Relaxed point defects in Ta2Nb3 (Fmmm)

Each is one defect in a periodic cell, named by the atoms that it adds and removes. Nearby atoms may have rearranged, and its site needn't be the most stable one. Unless it was free, the lattice is the bulk crystal's, which may come from another functional.

One interstitial H atom (HNb27Ta18), relaxed in r2SCAN with the lattice free:
46
Lattice="-4.9394 7.0224 -0.0003 0 -14.0449 0.0005 0 7.022 11.742" pbc="T T T"
Nb -4.916 -2.348 0.001
Nb -3.299 4.674 0.001
Nb -1.638 -6.999 0.055
Nb -1.638 -9.357 2.35
Nb -4.929 -4.673 2.347
Nb -3.287 -2.336 2.342
Nb -1.638 0.008 2.334
Nb -3.287 2.35 2.347
Nb -4.929 4.686 2.341
Nb -3.287 -7.013 2.361
Nb -1.638 -4.667 2.351
Nb -4.929 0.009 2.361
Ta -1.638 -7.015 4.693
Ta -3.285 -4.67 4.687
Ta -4.932 -2.332 4.689
Ta -1.638 -2.331 4.677
Ta -3.282 0.01 4.677
Ta -4.931 2.352 4.686
Ta -1.638 2.354 4.679
Ta -3.283 4.69 4.689
Ta -4.933 7.032 4.676
Ta 0 -7.009 7.009
Ta -1.638 -4.672 7.014
Ta -3.281 -2.334 7.012
Ta -1.638 0.017 7
Ta -3.28 2.353 7.012
Ta -4.934 4.689 7.012
Ta -1.638 4.694 7.019
Ta -3.277 7.036 7.009
Ta -4.935 9.376 7.012
Nb -3.34 0.04 9.344
Nb -4.876 7.062 9.344
Nb -1.638 -2.405 9.356
Nb -4.937 2.341 9.361
Nb -1.638 2.382 9.366
Nb -3.275 4.698 9.365
Nb -0.001 4.698 9.365
Nb -1.638 7.027 9.364
Nb -3.278 9.364 9.361
H -1.638 -0.586 9.978
Nb -1.638 -4.68 11.733
Nb -4.936 0.009 11.729
Nb -3.283 2.357 11.74
Nb -1.638 4.693 11.727
Nb -3.28 7.031 11.729
Nb -4.933 9.379 11.74

One interstitial C atom (CNb45Ta30), relaxed in r2SCAN with the lattice free:
76
Lattice="-8.2408 7.0743 0.0251 0 -7.0318 11.646 16.4817 -14.0635 23.292" pbc="T T T"
Nb -3.304 2.38 2.329
Ta -0.006 -0.246 4.357
Ta 1.699 -2.424 4.621
Ta -4.92 2.36 4.667
Ta -0.006 -2.338 6.94
Ta -1.573 0.086 6.927
Ta -4.92 0.042 6.997
Ta -6.597 2.39 6.985
Ta -3.302 2.4 7.02
Nb 3.268 -4.671 9.303
Nb -0.006 -4.629 9.294
Nb -1.64 -2.299 9.292
Nb 1.627 -2.299 9.292
Nb -3.304 0.021 9.335
Nb -6.595 0.085 9.324
Nb 3.298 -7.025 11.64
Nb -1.648 -4.655 11.64
Nb 1.635 -4.655 11.64
Nb 4.93 -4.68 11.645
Nb -3.279 -2.315 11.655
Nb -0.006 -2.315 11.655
Nb -1.648 0.025 11.67
Nb 1.707 -7.029 13.882
Nb 8.235 -7.076 13.99
Nb 4.96 -7.034 13.982
Nb -0.006 -4.678 13.964
Nb 3.291 -4.651 13.975
Nb -4.925 -2.325 13.971
Nb -1.64 -2.331 14.018
Nb 1.627 -2.331 14.018
Ta 4.943 -9.379 16.304
Ta 8.235 -9.367 16.345
Ta 3.29 -7.031 16.29
Ta 6.585 -7.021 16.324
Ta 4.908 -4.672 16.313
Ta -1.573 -4.717 16.383
Ta 1.56 -4.717 16.383
C -0.006 -5.831 17.478
Ta 3.285 -9.358 18.627
Ta 4.908 -6.99 18.643
Ta 1.56 -6.946 18.573
Ta 6.529 -9.281 18.663
Ta 9.94 -9.281 18.663
Ta 3.29 -4.632 18.666
Ta -0.006 -4.385 18.953
Nb 13.201 -11.702 20.949
Nb 6.521 -11.708 21.049
Nb 9.948 -11.708 21.049
Nb 4.913 -9.338 20.985
Nb 8.235 -9.284 21.014
Nb -0.006 -6.984 20.992
Nb 3.291 -7.011 20.981
Nb 6.583 -6.946 20.97
Nb 13.171 -14.057 23.286
Nb 8.235 -11.717 23.318
Nb 11.539 -11.712 23.291
Nb 3.267 -9.347 23.301
Nb 6.569 -9.347 23.301
Nb 9.9 -9.347 23.301
Nb 1.635 -7.007 23.316
Nb 14.762 -14.06 25.528
Nb 11.509 -14.066 25.628
Nb 6.583 -11.748 25.632
Nb 9.886 -11.748 25.632
Nb 4.913 -9.356 25.617
Nb 8.235 -9.41 25.588
Ta 14.77 -16.487 27.914
Ta 13.179 -14.062 27.936
Ta 11.526 -16.41 27.95
Ta 9.885 -14.053 27.97
Ta 8.235 -11.722 27.956
Ta 13.184 -16.39 30.273
Ta 8.235 -14.004 30.292
Ta 6.585 -11.673 30.278
Nb 11.556 -16.37 32.631
Nb 8.235 -14.009 34.93

One interstitial B atom (BNb45Ta30), relaxed in r2SCAN with the lattice free:
76
Lattice="-8.3094 7.0245 0 0 -7.0245 11.6728 16.6189 -14.049 23.3455" pbc="T T T"
Nb -3.337 2.326 2.354
Ta 1.653 -2.35 4.682
Ta -3.325 -0.003 4.694
Ta 0 -0.003 4.694
Ta -4.978 2.344 4.682
Ta -0.014 -2.357 6.989
Ta -1.662 -0.003 7
Ta -6.657 2.344 6.984
Ta -3.311 2.351 6.989
Nb -6.558 -0.003 9.234
Nb 0.012 -4.699 9.312
Nb 3.355 -4.666 9.293
Nb -1.662 -2.371 9.32
Nb 1.63 -2.365 9.293
Nb -3.295 -0.003 9.3
Nb -0.03 -0.003 9.3
Nb -1.662 -4.731 11.669
Nb 5.008 -4.695 11.669
Nb 1.746 -4.61 11.669
Nb -3.301 -2.336 11.669
Nb -0.024 -2.336 11.669
Nb -7.833 -0.003 11.669
Nb -4.852 -0.003 11.669
Nb -1.662 -0.003 11.669
Nb 5.015 -7.028 14.039
Nb 8.28 -7.028 14.039
Nb 0.012 -4.699 14.027
Nb 3.355 -4.666 14.046
Nb -4.955 -2.365 14.046
Nb -1.662 -2.371 14.019
Nb 1.63 -2.365 14.046
Nb 1.751 -7.028 14.104
Ta 4.998 -9.382 16.35
Ta 8.296 -9.382 16.35
Ta 3.329 -7.028 16.35
Ta 6.647 -7.028 16.339
Ta -1.662 -4.712 16.335
Ta 4.998 -4.674 16.35
Ta 1.653 -4.681 16.354
Ta 4.984 -7.028 18.645
Ta 8.31 -7.028 18.645
Ta 3.332 -9.375 18.657
Ta 9.962 -9.375 18.657
Ta 6.647 -9.344 18.676
Ta 1.656 -7.028 18.662
Ta -0.014 -4.674 18.662
Ta 3.332 -4.681 18.657
Nb 3.234 -7.028 20.907
Nb 6.647 -11.684 20.993
Nb 9.939 -11.691 20.966
Nb 13.282 -11.723 20.985
Nb 4.973 -9.357 20.985
Nb 8.321 -9.357 20.985
Nb 6.647 -7.028 21.038
Nb 8.286 -11.72 23.342
Nb 11.548 -11.634 23.342
Nb 3.239 -9.446 23.342
Nb 10.055 -9.446 23.342
Nb 6.647 -9.325 23.342
Nb 1.527 -7.028 23.342
Nb 4.509 -7.028 23.342
B 6.647 -7.028 23.342
Nb 14.957 -14.052 25.647
Nb 6.647 -11.684 25.691
Nb 9.939 -11.691 25.719
Nb 4.973 -9.357 25.7
Nb 8.321 -9.357 25.7
Nb 11.543 -14.052 25.777
Ta 11.641 -16.399 28.027
Ta 14.957 -16.368 28.008
Ta 9.965 -14.052 28.022
Ta 8.296 -11.698 28.023
Ta 13.308 -16.406 30.334
Ta 11.638 -14.052 30.335
Ta 6.647 -11.736 30.349
Nb 11.664 -16.414 32.638

One interstitial N atom (NNb45Ta30), relaxed in r2SCAN with the lattice free:
76
Lattice="-8.2959 7.0317 0 0 -7.0316 11.6503 16.5919 -14.0633 23.3006" pbc="T T T"
Nb -3.347 2.333 2.32
Nb -1.658 -0.009 2.42
Ta 1.728 -2.394 4.666
N -1.658 -0.009 4.659
Ta -5.044 2.376 4.666
Ta -1.658 -0.009 6.871
Ta 0.027 -2.338 6.993
Ta -6.662 2.345 7.004
Ta -3.343 2.321 6.993
Nb -0.012 -4.672 9.313
Nb 3.32 -4.695 9.325
Nb 1.661 -2.355 9.325
Nb -1.658 -2.322 9.297
Nb -3.316 -0.009 9.32
Nb 0 -0.009 9.32
Nb 1.659 -4.69 11.638
Nb -1.658 -4.725 11.66
Nb 4.994 -4.68 11.655
Nb -3.302 -2.369 11.655
Nb -0.014 -2.369 11.655
Nb -4.957 -0.009 11.652
Nb -1.658 -0.009 11.652
Nb 1.747 -7.041 13.911
Nb 5.015 -7.041 13.979
Nb 8.262 -7.041 13.979
Nb 0.031 -4.699 13.97
Nb 3.347 -4.689 13.974
Nb -4.949 -2.361 13.974
Nb -1.658 -2.384 13.989
Nb 1.633 -2.361 13.974
Ta 5.013 -9.411 16.319
Ta 8.263 -9.411 16.319
Ta 0.375 -7.041 16.298
Ta 3.397 -7.041 16.324
Ta 6.638 -7.041 16.321
Ta -1.658 -4.826 16.308
Ta 1.728 -4.656 16.316
Ta 5.013 -4.67 16.319
Ta 6.638 -9.417 18.641
Ta 0.027 -4.711 18.643
Ta 3.347 -9.394 18.655
Ta 9.929 -9.394 18.655
Ta 1.733 -7.041 18.708
Ta 5.013 -7.041 18.66
Ta 8.263 -7.041 18.66
Ta 3.347 -4.687 18.655
Nb 6.638 -11.759 20.947
Nb 9.957 -11.726 20.976
Nb 13.289 -11.704 20.963
Nb 4.993 -9.409 20.963
Nb 8.283 -9.409 20.963
Nb 3.342 -7.041 20.975
Nb 6.638 -7.041 20.974
Nb 8.282 -11.712 23.305
Nb 11.617 -11.722 23.288
Nb 3.321 -9.391 23.288
Nb 6.638 -9.356 23.311
Nb 9.955 -9.391 23.288
Nb 1.641 -7.041 23.302
Nb 4.969 -7.041 23.278
Nb 11.529 -14.072 25.562
Nb 6.638 -11.697 25.639
Nb 9.929 -11.72 25.625
Nb 4.949 -9.382 25.62
Nb 8.327 -9.382 25.62
Ta 12.901 -14.072 27.948
Ta 11.548 -16.457 27.966
Ta 14.934 -16.287 27.958
Ta 9.879 -14.072 27.974
Ta 8.263 -11.702 27.97
Ta 13.249 -16.402 30.294
Ta 6.638 -11.696 30.291
Ta 11.543 -14.072 30.358
Nb 11.616 -16.418 32.626
Nb 9.935 -14.072 32.625
Nb 8.307 -14.072 34.929

One interstitial O atom (Nb45OTa30), relaxed in r2SCAN with the lattice free:
76
Lattice="-8.2961 7.0293 0 0.0001 -7.0293 11.654 16.5922 -14.0586 23.308" pbc="T T T"
Nb -3.361 2.339 2.357
Ta 1.636 -2.344 4.68
Ta -0.024 -0.002 4.67
Ta -4.994 2.339 4.68
Ta -0.035 -2.36 6.983
Ta -1.679 -0.002 6.983
Ta -6.66 2.339 6.974
Ta -3.323 2.356 6.983
Nb 0.003 -4.691 9.296
Nb 3.321 -4.679 9.295
Nb -1.679 -2.373 9.323
Nb 1.617 -2.355 9.295
Nb -6.578 -0.002 9.258
Nb -3.308 -0.002 9.289
Nb -0.05 -0.002 9.289
Nb -1.679 -4.757 11.654
Nb 4.988 -4.676 11.654
Nb 1.7 -4.642 11.654
Nb -3.308 -2.358 11.654
Nb -0.05 -2.358 11.654
Nb -7.916 -0.002 11.654
Nb -4.874 -0.002 11.654
Nb -1.679 -0.002 11.654
Nb 4.988 -7.031 14.019
Nb 8.246 -7.031 14.019
Nb 0.003 -4.691 14.011
Nb 3.321 -4.679 14.013
Nb -4.975 -2.355 14.013
Nb -1.679 -2.373 13.985
Nb 1.617 -2.355 14.013
Nb 1.718 -7.031 14.05
Ta 4.973 -9.389 16.324
Ta 8.261 -9.389 16.324
Ta 3.316 -7.031 16.332
Ta 6.617 -7.031 16.324
Ta -1.679 -4.716 16.306
Ta 1.636 -4.69 16.334
Ta 4.973 -4.674 16.324
Ta 3.302 -9.373 18.628
Ta 9.932 -9.373 18.628
Ta 1.622 -7.031 18.63
Ta 4.962 -7.031 18.638
Ta 8.272 -7.031 18.638
Ta -0.035 -4.674 18.637
Ta 3.302 -4.69 18.628
Ta 6.617 -9.346 18.656
Nb 9.913 -11.708 20.949
Nb 3.22 -7.031 20.912
Nb 6.617 -11.69 20.977
Nb 13.231 -11.72 20.95
Nb 4.935 -9.372 20.95
Nb 8.299 -9.372 20.95
Nb 6.617 -7.031 21.035
Nb 8.246 -11.705 23.308
Nb 11.534 -11.671 23.308
Nb 3.238 -9.421 23.308
Nb 9.996 -9.421 23.308
Nb 6.617 -9.305 23.308
Nb 1.516 -7.031 23.308
Nb 4.558 -7.031 23.308
O 6.617 -7.031 23.308
Nb 14.913 -14.061 25.58
Nb 6.617 -11.69 25.639
Nb 11.516 -14.061 25.704
Nb 9.913 -11.708 25.667
Nb 4.935 -9.372 25.665
Nb 8.299 -9.372 25.665
Ta 11.598 -16.402 27.988
Ta 14.913 -16.376 27.96
Ta 9.918 -14.061 27.986
Ta 13.258 -14.061 27.978
Ta 8.261 -11.703 27.978
Ta 13.269 -16.418 30.291
Ta 11.612 -14.061 30.284
Ta 6.617 -11.746 30.31
Nb 11.617 -16.413 32.603
